Rb3RhF6 (R-3)

This crystal was derived from Cs3RhF6 (R-3; itself a constructed crystal) by replacing Cs by Rb.

How was it computed?
We optimised the atoms and lattice with plane-wave PBEsol in Quantum ESPRESSO, keeping the symmetry. We then ran the hybrid HSE06 (our DFT code) on the result. For comparison we relaxed it with the machine-learned potential PET-MAD-S 1.6.

Computing times, on virtual CPUs of a shared AMD EPYC server
Method | k-points | One run
PBEsol (Quantum ESPRESSO) | 5×5×5 | not given
r2SCAN (our DFT code) | 5×5×5 | 20 s on 1 CPU
TASK (VASP) | 5×5×5 | not given
HSE06 (our DFT code) | 3×3×3 | 38 s on 1 CPU
HSE12 (our DFT code) | 3×3×3 | 43 s on 1 CPU
PET-MAD-S 1.6 | n/a | under 1 s on 1 CPU
PBEsol+DMFT (w2dynamics) | 6×6×6 | not given
One run is the wall time to compute the 10-atom cell from scratch, at fixed geometry with those k-points, plus any analysis of its bands, orbitals and charges, which differs between methods. DMFT's k-points and times are for primitive cells, which can have fewer atoms, and one run covers its bands and all the iterations of its loop.

Where are the atoms?
The crystal is trigonal (R-3). Its primitive cell in extended XYZ format, in Å:
10
Lattice="3.2753 1.891 4.9947 -3.2753 1.891 4.9947 0 -3.782 4.9947" pbc="T T T"
F -1.088 -1.211 8.63
F 1.088 1.211 6.354
F 1.593 -0.337 8.63
F -1.593 0.337 6.354
F -0.505 1.548 8.63
F 0.505 -1.548 6.354
Rh 0 0 7.492
Rb 0 0 0
Rb 0 0 3.904
Rb 0 0 11.08

What is known of its stability?
At 0 K, PBEsol finds no imaginary vibration at the zone centre, though LDA in our DFT code finds almost no stiffness against one strain.

What does the calculation predict?
Property | PBEsol | HSE06 | PET-MAD-S 1.6
Band gap (eV) | 2.13 | 4.74 | n/a
Formation energy (eV/atom) | −2.356 | n/a | −2.621
Volume per atom (Å³) | 18.56 | n/a | 18.63
Mean static permittivity | 6.2 | n/a | n/a

In PBEsol the gap is direct; the valence edge is mainly Rh d and F p; the conduction edge is mainly Rh d and F p. Local-orbital LDA in the program SIESTA disagrees on the volume per atom, giving 17.14 Å³. LDA in our DFT code disagrees on the volume per atom, giving 17.22 Å³. TASK in the program GPAW has no result, as it didn't converge within the allowed steps. The Bethe-Salpeter method HSE06+BSE in the program VASP has no result, as its attraction between an electron and a hole came out nearly as large as the gap, or larger. Dynamical mean-field theory (PBEsol+DMFT in w2dynamics; U = 4.5 eV and J = 0.67 eV on Rh d; a static U of 12 eV on F p) describes the paramagnet at 600 K. Such results depend on U and J, and a gap is typically 0.6 eV off. The paramagnet is an insulator, whose states are 87% Rh d just below the gap and 82% just above. It has a gap of about 3.7 eV and no large unscreened d moment.